Relaxed surfaces of Cd2Nb2O7 (I-42d)

Miller indices refer to the conventional cell with roughly a = 7.3 Å, c = 10.4 Å. A slab's termination, or an adsorbate's site, needn't be the most stable one. Unless it was free, the lattice is the bulk crystal's, which may come from another functional.

A (101) slab (8 Cd, 8 Nb and 28 O atoms), relaxed in r2SCAN with the first 19 atoms held:
44
Lattice="7.3393 0 0 -3.6696 6.3763 0 0 0 26.8261" pbc="T T F"
Nb 1.835 5.408 11.388
Nb 0.135 2.142 11.499
Cd 3.739 2.142 11.499
Nb -1.835 5.253 11.61
O -1.411 3.422 11.911
O 1.435 3.468 11.914
O 0 5.904 11.902
O 0 1.66 13.403
O -2.258 5.587 13.434
O 2.235 5.568 13.392
O 3.67 2.152 13.75
Cd 1.835 3.258 14.444
Cd 3.601 0.03 14.5
Nb 7.204 0.03 14.5
Cd 5.504 3.179 14.556
O 0 4.285 15.25
O 1.411 0.85 15.566
O 5.904 0.869 15.608
O 3.67 4.777 15.597
O 0.266 5.679 7.418
O -1.46 3.218 7.577
O 3.65 6.32 8.131
Cd 5.414 0.996 8.263
Nb -0.273 4.3 8.467
Cd 3.699 4.255 8.638
Cd 1.729 1 8.716
O 3.553 2.124 9.234
O 0.222 2.648 9.627
O 1.438 4.947 9.637
O -1.475 5.161 9.632
O 5.916 0.884 11.133
O 1.457 0.806 11.216
O 3.682 4.726 11.184
O 3.629 0.417 17.344
O 5.041 2.958 17.324
Nb 1.791 1.066 17.354
Nb 3.755 4.369 17.404
Cd 0.272 4.461 17.371
O 2.345 2.897 17.475
Nb 5.491 1.103 17.981
O 2.243 5.444 18.022
O -2.284 5.583 18.044
O 0.079 1.567 18.054
O 5.013 1.355 19.603

A (101) slab (16 Cd, 16 Nb and 56 O atoms), relaxed in r2SCAN with the first 24 atoms held:
88
Lattice="7.3393 0 0 0 12.7525 0 0 0 26.784" pbc="T T F"
O 0 1.66 12.295
O 2.235 5.568 12.284
O 5.081 5.587 12.326
O 3.67 8.036 12.295
O 5.904 11.944 12.284
O 1.411 11.963 12.326
O 3.67 2.152 12.642
O 0 8.529 12.642
Cd 1.835 3.258 13.336
Cd 5.504 9.634 13.336
Cd 3.601 0.03 13.392
Nb 7.204 0.03 13.392
Cd 5.504 3.179 13.448
Nb 3.534 6.407 13.392
Cd 7.27 6.407 13.392
Cd 1.835 9.555 13.448
O 0 4.285 14.142
O 3.67 10.661 14.142
O 1.411 0.85 14.458
O 5.904 0.869 14.5
O 3.67 4.777 14.489
O 2.235 7.245 14.5
O 5.081 7.226 14.458
O 0 11.154 14.489
O 2.547 12.004 7.002
Cd 1.828 1.184 7.754
Cd 3.888 4.229 7.87
Cd 0.02 6.611 7.926
Nb 3.764 11.034 7.94
O 5.524 11.504 8.168
O 3.56 2.242 8.296
O 1.684 5.131 8.353
O 5.661 5.274 8.448
O 0.002 8.561 8.403
O 0.059 2.149 8.473
O 3.433 9.303 8.476
O 3.546 11.841 9.696
O 0.09 11.123 9.854
O 1.57 0.752 10.108
O 2.302 7.188 10.066
O 5.084 7.313 10.124
O 3.682 4.683 10.191
Nb 1.831 5.203 10.214
Nb 5.637 11.656 10.226
O 5.68 0.791 10.257
Nb 7.222 2.151 10.283
Nb 5.525 5.409 10.406
Nb 3.6 8.452 10.364
Cd 3.662 2.187 10.452
Cd 0 8.508 10.461
Nb 1.718 11.665 10.564
O 1.348 3.413 10.746
O 5.946 3.478 10.696
O 0.031 5.881 10.703
O 5.051 9.96 10.818
O 2.278 9.859 10.966
O 5.948 9.33 15.818
O 5.018 3.024 16.038
O 1.381 9.229 15.966
O 3.7 0.556 16.081
O 2.276 2.959 16.088
Nb 5.388 7.525 16.22
Cd 7.331 4.25 16.332
Cd 3.67 10.681 16.323
Nb 1.856 1.027 16.378
Nb 7.27 10.737 16.42
Nb 3.553 4.286 16.501
O 2.01 5.646 16.527
Nb 5.501 1.234 16.57
O 0.012 1.754 16.593
Nb 1.967 7.534 16.558
O 5.24 5.685 16.676
O 1.414 11.877 16.66
O 5.971 12.001 16.718
O 3.759 8.066 16.93
O 7.216 7.348 17.088
O 1.992 1.163 18.336
O 3.729 4.288 18.31
O 7.102 9.887 18.308
O 5.353 1.306 18.431
O 3.671 10.628 18.381
O 7.23 4.195 18.488
O 1.855 7.686 18.616
Nb 0.095 8.156 18.844
Cd 0.218 2.208 18.914
Cd 3.69 12.579 18.858
Cd 5.498 5.253 19.03
O 6.216 7.186 19.782

A (101) slab (8 Cd, 8 Nb and 28 O atoms), relaxed in r2SCAN with the first 18 atoms held:
44
Lattice="7.3393 0 0 -3.6696 6.3763 0 0 0 25.3065" pbc="T T F"
O 1.435 0.816 11.083
O 5.928 0.862 11.087
O 3.67 4.757 11.096
Nb 1.835 5.408 11.388
Nb 0.135 2.142 11.499
Cd 3.739 2.142 11.499
Nb -1.835 5.253 11.61
O -1.411 3.422 11.911
O 1.435 3.468 11.914
O 0 5.904 11.902
O 0 1.66 13.403
O -2.258 5.587 13.434
O 2.235 5.568 13.392
O 3.67 2.152 13.75
Cd 1.835 3.258 14.444
Cd 3.601 0.03 14.5
Nb 7.204 0.03 14.5
Cd 5.504 3.179 14.556
O -1.621 3.363 7.631
O 1.449 3.378 7.634
O -0.078 6.035 7.627
O 7.294 0.008 8.19
Nb -0.098 4.262 8.285
Cd 5.419 1.117 8.427
Cd 1.842 1.071 8.506
Cd 3.612 4.206 8.46
O 3.631 2.135 9.326
O 1.342 5.064 9.682
O 0 2.709 9.751
O -1.357 5.032 9.788
O -0.011 4.279 15.322
O 1.417 0.876 15.831
O 5.795 0.875 15.803
O 3.595 4.69 15.801
Cd 0.034 4.306 17.539
Nb 1.706 1.048 17.625
Nb 5.5 1.047 17.627
Nb 3.605 4.343 17.608
O 2.218 2.934 17.841
O 4.937 2.917 17.804
O 3.592 0.566 17.86
O -2.403 5.601 18.244
O 2.173 5.571 18.2
O -0.089 1.578 18.262

A (112) slab (12 Cd, 12 Nb and 42 O atoms), relaxed in r2SCAN with the first 28 atoms held:
66
Lattice="7.3568 0 0 0 10.3793 0 0 0 25.8167" pbc="T T F"
Cd 3.67 3.941 10.678
Cd 7.349 9.033 10.678
O 1.469 5.206 11.07
O 5.971 5.19 11.068
O 2.293 7.784 11.068
O 5.147 7.768 11.07
Cd 1.909 1.249 12.448
Cd 5.587 1.346 12.448
O 0.035 0 12.482
O 3.713 2.595 12.482
O 0.033 3.177 12.457
O 3.688 5.772 12.48
O 0.009 7.202 12.48
O 3.711 9.797 12.457
Nb 5.485 6.391 12.55
Nb 1.807 6.583 12.55
O 1.456 5.19 13.897
O 5.986 5.173 13.923
O 2.308 7.801 13.923
O 5.134 7.784 13.897
Nb 0.111 3.797 14.254
Nb 3.79 9.178 14.254
Cd 3.688 3.844 14.356
Cd 0.009 9.131 14.356
O 2.31 0 14.747
O 5.165 0.017 14.748
O 1.487 2.578 14.748
O 5.989 2.595 14.747
O 5.694 2.513 7.189
O 3.534 1.315 8.27
O 0.116 0.773 8.367
Nb 5.594 1.523 8.576
O 0.101 4.709 8.705
O 3.636 8.352 8.72
Cd 5.544 6.494 8.916
Nb 1.841 1.195 9.01
Cd 1.918 6.583 8.974
O 3.724 5.388 9.11
O 0.012 7.601 9.088
O 5.902 2.68 10.042
O 1.593 2.66 10.111
O 5.168 10.368 10.109
O 2.138 10.324 10.313
Nb 0.058 4.111 10.352
Nb 3.855 8.989 10.373
Cd 1.893 6.475 15.841
Cd 5.584 6.437 15.858
O 0.044 0.478 16.147
O 3.723 5.264 16.059
O 0.044 7.677 16.09
Nb 5.643 1.403 16.245
O 0.075 4.741 16.153
O 3.75 8.222 16.194
Nb 1.859 1.32 16.256
O 3.746 1.55 16.511
O 1.323 2.538 17.526
O 6.151 2.544 17.583
Cd 0.042 9.157 17.641
Nb 3.739 9.069 17.827
O 2.088 10.045 17.763
O 5.376 10.04 17.802
Nb 0.067 4.189 17.915
Cd 3.736 5.321 18.33
O 5.913 5.082 18.529
O 1.567 5.056 18.572
O 3.727 7.637 18.892

A (213) slab (20 Cd, 20 Nb and 70 O atoms), relaxed in r2SCAN with the first 44 atoms held:
110
Lattice="7.3568 0 0 3.6609 15.9976 0 0 0 27.681" pbc="T T F"
Nb 1.789 0.308 11.471
Nb 5.468 0.494 11.515
Cd 7.331 8.455 11.472
O 3.67 1.114 11.589
O 2.275 9.581 12.139
O 5.13 9.596 12.145
O 7.372 3.644 12.163
O 3.696 4.205 12.322
Nb 7.433 13.389 12.532
O 5.951 14.804 12.527
O 8.778 14.827 12.505
Cd 5.57 5.428 12.576
Cd 1.891 5.523 12.598
Cd 3.653 13.411 12.643
O 5.953 12.106 12.736
O 8.808 12.089 12.734
O 7.374 6.73 12.919
O 3.693 7.303 13.027
O 1.438 1.354 13.102
O 5.969 1.364 13.131
O 7.348 9.823 13.647
Nb 7.451 2.628 13.77
Cd 3.67 2.559 13.858
Nb 9.146 10.409 13.858
Nb 5.468 10.596 13.902
O 3.67 11.215 13.976
O 1.469 3.7 14.531
O 5.971 3.684 14.526
O 7.372 13.745 14.55
O 3.696 14.306 14.709
Nb 3.772 7.492 14.919
O 2.29 8.908 14.914
O 5.117 8.93 14.892
Cd 7.349 7.515 15.029
Cd 5.57 15.529 14.962
Cd 9.248 15.624 14.985
O 2.293 6.21 15.122
O 5.147 6.193 15.12
O 3.713 0.834 15.305
O 7.389 1.406 15.414
O 5.969 11.466 15.518
O 8.795 11.456 15.488
O 3.688 3.926 16.033
Nb 7.451 12.729 16.156
O 6.99 14.955 7.436
O 0.069 0.191 7.917
Cd 2.087 0.896 8.021
Cd 5.662 1.336 8.022
O 3.771 2.222 8.342
O 7.148 3.648 8.394
O 3.753 6.069 8.36
O 7.453 6.58 8.49
O 8.94 13.076 8.569
Nb 7.651 14.342 8.984
Nb 1.926 6.214 9.081
Nb 5.601 6.196 9.077
Cd 3.635 14.428 9.182
O 8.807 15.647 9.692
O 3.644 9.79 9.819
O 5.961 15.364 9.869
Nb 7.407 3.244 10.123
O 1.689 4.764 10.112
Cd 9.207 11.423 10.098
O 1.441 2.013 10.247
O 7.385 10.189 10.235
Cd 3.667 3.11 10.333
O 5.772 4.886 10.279
O 5.258 7.507 10.253
O 5.936 2.1 10.393
O 2.221 7.395 10.394
Cd 5.597 11.388 10.424
O 3.795 12.684 10.551
O 7.208 13.177 10.629
Nb 3.712 8.747 11.277
O 3.625 15.787 11.252
Cd 3.558 12.796 16.333
Nb 5.481 4.602 16.39
Nb 1.829 4.666 16.418
O 7.378 5.307 16.378
O 5.81 13.906 16.804
O 3.738 8.034 16.953
O 7.394 8.64 16.981
O 8.688 13.806 16.961
O 1.494 2.915 17.223
Cd 5.57 9.812 17.165
Cd 3.443 1.563 17.327
Nb 7.229 1.638 17.259
O 5.758 0.417 17.352
Cd 9.277 9.764 17.422
O 6.047 3.11 17.516
O 3.773 10.975 17.56
O 4.953 5.643 17.81
O 7.26 11.567 17.831
O 2.419 5.534 17.944
O 1.032 0.528 18.238
Nb 3.645 7.066 18.527
O 3.507 14.183 18.456
Nb 5.44 14.664 18.496
O 7.115 15.678 18.603
Cd 7.263 7.577 18.926
Nb 9.106 15.042 18.939
O 2.058 7.823 19.211
O 5.155 7.716 19.408
Cd 4.097 11.527 19.687
Nb 7.585 11.831 19.68
O 5.723 13.32 19.689
O 9.212 10.96 19.831
O 8.357 13.581 19.955
O 5.97 0.163 20.131
O 6.173 10.849 20.345

A (114) slab (20 Cd, 20 Nb and 70 O atoms), relaxed in r2SCAN with the first 48 atoms held:
110
Lattice="10.3793 0 0 5.1897 11.6155 0 0 0 28.5402" pbc="T T F"
O 7.768 4.04 11.831
O 12.392 9.325 12.049
O 5.19 9.319 12.075
O 8.367 9.295 12.064
O 2.611 3 12.354
O 5.19 3.782 12.613
Nb 6.391 5.341 12.614
Cd 14.32 11.107 12.635
Cd 11.725 5.212 12.679
O 7.784 6.73 12.701
Nb 8.986 10.978 12.7
O 10.396 7.53 12.996
O 0.582 1.198 13.214
O 4.608 1.169 13.229
O 7.784 1.193 13.24
O 5.173 6.489 13.519
Cd 9.033 2.981 13.8
O 12.974 7.271 13.778
Cd 6.438 8.701 13.844
Nb 11.772 8.83 13.779
Nb 3.988 2.852 13.865
O 10.379 10.219 13.866
O 7.768 11.019 14.161
O 3.177 4.658 14.394
O 7.202 4.688 14.379
O 10.379 4.682 14.405
O 12.991 9.978 14.684
Nb 1.202 0.704 14.944
O 5.19 10.76 14.943
Cd 6.536 0.575 15.009
O 2.595 2.093 15.031
Nb 3.797 6.341 15.03
Cd 9.131 6.47 14.965
O 5.206 2.892 15.326
O 10.961 8.177 15.544
O 4.608 8.147 15.559
O 7.784 8.171 15.569
O 10.363 1.852 15.849
O 7.784 2.634 16.108
Nb 6.583 4.193 16.109
Cd 9.033 9.959 16.13
Cd 11.628 4.064 16.174
O 5.19 5.582 16.196
Nb 14.367 9.83 16.195
O 12.958 6.381 16.491
O 5.19 0.044 16.734
O 8.367 0.021 16.724
O 2.013 0.05 16.709
O 7.448 7.518 7.509
O 9.901 0.221 7.712
Cd 8.697 9.177 8.005
O 10.623 10.169 8.509
O 7.733 10.774 8.941
Nb 6.673 6.8 9.002
O 7.653 4.995 9.107
Nb 9.177 0.583 9.216
O 5.051 7.578 9.191
Cd 3.748 0.806 9.387
O 8.66 2.42 9.375
O 2.015 2.389 9.701
O 13.089 10.873 9.772
O 5.044 2.355 10.024
O 7.778 7.809 10.136
Nb 11.397 9.991 10.134
Nb 8.778 4.121 10.301
O 10.556 8.296 10.387
Cd 3.899 4.089 10.512
Cd 6.56 10.019 10.524
O 10.404 0.439 10.654
O 9.708 5.76 10.793
O 5.901 5.789 10.894
O 2.804 5.754 11.202
O 10.438 11.184 11.171
Nb 1.35 1.979 11.311
Cd 4.014 7.514 11.321
O 10.301 3.263 11.442
Nb 9.21 7.474 11.485
O 2.601 0.353 11.594
Cd 6.308 1.803 11.642
Cd 3.957 1.82 17.124
O 7.75 5.273 17.149
Cd 6.419 7.48 17.202
Nb 11.643 7.706 17.179
Nb 9.002 1.733 17.36
O 12.954 9.045 17.463
O 5.197 9.953 17.649
O 9.86 3.574 17.726
O 2.67 3.521 17.772
O 5.648 3.381 17.895
O 10.503 6.393 17.907
Cd 3.998 5.129 18.251
O 10.571 9.025 18.406
Cd 11.674 11.123 18.383
Nb 6.627 11.215 18.397
O 10.391 0.897 18.513
O 7.625 9.497 18.749
O 5.205 6.752 18.836
O 7.916 1.771 18.862
Nb 9.373 4.952 18.96
Cd 1.416 2.711 19.404
O 2.394 0.75 19.457
Nb 6.268 2.738 19.557
Nb 9.076 8.558 19.559
O 5.573 1.055 19.687
O 7.899 4.128 19.794
O 8.519 6.742 19.753
O 10.715 4.466 20.07
Cd 6.448 5.817 20.242
O 5.41 3.901 20.699
O 9.365 9.195 21.118
